Relaxed surfaces of Mo3N2 (R-3m)

Miller indices refer to the conventional cell with roughly a = 2.8 Å, c = 23.8 Å. A slab's termination, or an adsorbate's site, needn't be the most stable one. Unless it was free, the lattice is the bulk crystal's, which may come from another functional.

A (10-11) slab (18 Mo and 12 N atoms), relaxed in PBEsol:
30
Lattice="2.8358 0 0 -1.4179 7.9452 0 0 0 28.1252" pbc="T T F"
N 0 6.49 7.465
Mo 0 2.825 7.759
Mo 1.418 7.869 8.096
Mo 1.418 5.168 8.207
N 1.418 1.5 8.542
N 1.418 6.676 9.779
Mo 1.418 3.019 10.085
Mo 1.418 0.249 10.374
Mo 0 5.407 10.682
N 0 1.77 11.059
N 0 6.934 12.182
Mo 0 3.289 12.544
Mo 0 0.509 12.876
Mo 1.418 5.674 13.129
N 1.418 2.04 13.497
N 1.418 7.17 14.628
Mo 1.418 3.536 14.996
Mo 1.418 0.756 15.25
Mo 0 5.921 15.581
N 0 2.277 15.943
N 0 7.44 17.066
Mo 0 3.803 17.443
Mo 0 1.016 17.752
Mo 1.418 6.191 18.041
N 1.418 2.535 18.346
N 1.418 7.71 19.583
Mo 1.418 4.043 19.919
Mo 1.418 1.341 20.029
Mo 0 6.385 20.367
N 0 2.72 20.66

A (10-17) slab (18 Mo and 12 N atoms), relaxed in PBEsol:
30
Lattice="2.8358 0 0 -1.4179 9.7619 0 0 0 25.2211" pbc="T T F"
N 0 2.659 7.494
Mo 1.417 7.12 7.493
Mo 1.417 1.196 7.802
N 1.417 9.205 7.832
Mo 0 4.726 7.95
Mo -0.001 8.639 9.285
N 1.417 4.178 9.451
Mo 0 2.527 9.595
N 1.418 0.901 9.846
Mo 1.418 6.236 9.888
Mo 0 0.303 11.294
N 0 5.62 11.401
Mo 1.417 4.029 11.63
N 0 2.352 11.834
Mo 0 7.664 11.931
Mo 1.418 1.768 13.29
N 1.418 7.08 13.387
Mo 0.001 5.403 13.591
N 1.418 3.812 13.82
Mo 1.418 9.129 13.927
Mo 0 3.196 15.333
N 0 8.531 15.375
Mo 1.418 6.905 15.626
N 0.001 5.254 15.77
Mo 1.419 0.793 15.936
Mo 1.418 4.706 17.271
N 0.001 0.227 17.389
Mo 0.001 8.236 17.419
Mo 0.001 2.313 17.728
N 1.418 6.773 17.727

A (10-14) slab (18 Mo and 12 N atoms), relaxed in PBEsol with the first 10 atoms held:
30
Lattice="2.8358 0 0 0 8.5545 0 0 0 27.3285" pbc="T T F"
Mo 0 4.096 11.828
Mo 1.418 1.638 11.96
N 0 5.967 12.825
Mo 1.418 7.614 13.028
N 0 0.707 13.232
Mo 1.418 5.036 14.097
Mo 0 2.578 14.229
N 1.418 6.908 15.093
Mo 0 0 15.297
N 1.418 1.647 15.501
Mo 0 2.163 7.434
Mo 1.418 8.478 7.472
N 0 4.07 8.281
Mo 1.418 5.714 8.583
N 0 7.349 8.59
Mo 1.418 3.156 9.584
Mo 0 0.686 9.665
N 1.418 5.013 10.552
Mo 0 6.664 10.705
N 1.418 8.299 10.955
Mo 0 5.979 16.403
Mo 1.418 3.54 16.504
N 0 7.847 17.354
Mo 1.418 0.94 17.578
N 0 2.59 17.733
Mo 1.418 6.957 18.663
Mo 0 4.441 18.863
N 1.418 0.298 19.586
Mo 0 1.806 19.619
N 1.418 3.378 19.897

A (01-12) slab (18 Mo and 12 N atoms), relaxed in PBEsol:
30
Lattice="2.8358 0 0 0 8.0708 0 0 0 28.793" pbc="T T F"
N 0 6.242 7.494
Mo 1.418 4.802 7.893
Mo 1.418 7.438 8.491
Mo 1.418 2.317 8.936
N 0 0.764 9.301
N 1.418 5.745 9.725
Mo 0 4.282 10.263
Mo 0 7.053 10.744
Mo 0 1.698 11.3
N 1.418 0.226 11.854
N 0 5.335 12.124
Mo 1.418 3.82 12.648
Mo 1.418 6.559 13.233
Mo 1.418 1.248 13.719
N 0 7.85 14.276
N 1.418 4.804 14.517
Mo 0 3.335 15.074
Mo 0 6.095 15.56
Mo 0 0.763 16.145
N 1.418 7.319 16.669
N 0 4.357 16.939
Mo 1.418 2.885 17.493
Mo 1.418 5.601 18.049
Mo 1.418 0.301 18.53
N 0 6.909 19.068
N 1.418 3.82 19.492
Mo 0 2.266 19.857
Mo 0 5.216 20.302
Mo 0 7.852 20.9
N 1.418 6.412 21.299

A (10-14) slab (36 Mo and 24 N atoms), relaxed in PBEsol:
60
Lattice="2.8358 0 0 0 17.1089 0 0 0 28.3254" pbc="T T F"
Mo 0 2.173 7.474
Mo 1.418 17.05 7.467
N 0 4.075 8.326
N 0 12.764 8.401
Mo 1.418 14.284 8.619
N 0 15.938 8.606
Mo 1.418 5.771 8.696
N 0 7.27 8.727
Mo 1.418 11.682 9.46
Mo 1.418 3.171 9.617
Mo 0 9.177 9.647
Mo 0 0.7 9.675
N 1.418 5.011 10.613
N 1.418 13.589 10.556
Mo 0 6.657 10.736
Mo 0 15.225 10.709
N 1.418 8.293 10.967
N 1.418 16.861 10.967
Mo 0 12.633 11.784
Mo 0 4.105 11.891
Mo 1.418 10.182 11.881
Mo 1.418 1.634 11.969
N 0 14.526 12.798
N 0 5.971 12.881
Mo 1.418 7.63 13.054
Mo 1.418 16.183 13.067
N 0 0.72 13.232
N 0 9.266 13.187
Mo 1.418 13.586 14.062
Mo 1.418 5.042 14.163
Mo 0 11.127 14.162
Mo 0 2.583 14.264
N 1.418 6.903 15.138
N 1.418 15.449 15.093
Mo 0 8.539 15.271
Mo 0 17.095 15.259
N 1.418 10.198 15.444
N 1.418 1.643 15.528
Mo 0 5.986 16.444
Mo 1.418 12.064 16.434
Mo 0 14.535 16.357
Mo 1.418 3.535 16.541
N 0 7.876 17.359
N 0 16.417 17.358
Mo 1.418 0.944 17.616
Mo 1.418 9.512 17.59
N 0 11.158 17.712
N 0 2.58 17.769
Mo 1.418 15.469 18.65
Mo 1.418 6.992 18.679
Mo 0 12.998 18.709
Mo 0 4.487 18.865
N 1.418 8.899 19.598
Mo 0 10.398 19.63
N 1.418 0.231 19.719
Mo 0 1.885 19.706
N 1.418 3.405 19.924
N 1.418 12.094 20
Mo 1.418 13.995 20.852
Mo 0 16.228 20.858
